Tetragonal SrCu2Se4 from first principles

SrCu2Se4 was modelled from SrCu2O4 (I41/a; itself a constructed crystal) by replacing O by Se.

Method
VASP relaxed the cell in r2SCAN, with PBE PAW potentials (Cu, Se, Sr_sv), a 520 eV cutoff, Gaussian smearing of 0.1 eV. A copy was also relaxed with PBEsol (VASP), the machine-learned potential MACE-MPA-0 and PBEsol+D3(BJ) (GPAW).

Computing times, on virtual CPUs of a shared Intel Xeon server
Method | k-points | One run
r2SCAN (VASP) | 6×6×6 | not given
PBEsol (VASP) | 6×6×6 | not given
PBEsol+D3(BJ) (GPAW) | 6×6×6 | 3.9 min on 8 CPUs
LAK (VASP) | 6×6×6 | not given
SCAN+rVV10 (VASP) | 6×6×6 | not given
HSE03 (VASP) | 2×2×2 | not given
HSE06 (VASP) | 4×4×4 | not given
MACE-MPA-0 | n/a | under 1 s on 1 CPU
One run is the wall time to compute the 14-atom cell from scratch, at fixed geometry with those k-points, plus any analysis of its bands, orbitals and charges, which differs between methods. Semilocal runs correct the energies, forces and stresses of HSE03 (VASP) for a coarse k-mesh, and a single run's time leaves them out.

Optical values are for the mean permittivity over polarisations, from direct transitions, broadened by 0.1 eV or more, and lack excitons, local fields and phonons. They have a k-mesh of their own (8×8×8), which can leave them a few per cent off. Free electrons have Gaussian fillings of 0.2 eV here, and an assumed damping of 0.1 eV. In tests on known metals, the reflectance of orange or red light was typically 5 points off, but up to 30 in coloured ones such as copper and gold. In tests on known crystals, the index and extinction at 193 nm were typically 0.1 off, and at times 0.6.

Structure
Tetragonal, I41/a (No. 88, origin choice 1), with a = 7.753 Å, c = 11.417 Å
Se 16f (0.230, 0.169, 0.1978)
Cu 8d (1/4, 0, 0.3750)
Sr 4a (0, 0, 0)

Sr has 8 Se at 3.16 to 3.18 Å; Cu has 4 Se at 2.34 to 2.41 Å.

Stability
At 0 K, MACE-MPA-0 finds no imaginary vibration at the zone centre.

Properties
Formation energy (eV/atom): r2SCAN gives −0.688, PBEsol gives −0.562, MACE-MPA-0 gives −0.602
Volume per atom (Å³): r2SCAN gives 24.51, PBEsol gives 23.92, MACE-MPA-0 gives 25.04, PBEsol+D3(BJ) gives 22.83
Reflectance at 589 nm (%): r2SCAN gives 47.2, PBEsol gives 40.6
Refractive index at 589 nm: r2SCAN gives 1.52, PBEsol gives 1.64
Extinction coefficient at 193 nm: r2SCAN gives 1.55, PBEsol gives 1.53
Bulk modulus (GPa): MACE-MPA-0 gives 43

It has no band gap in r2SCAN. It has none in HSE03 either.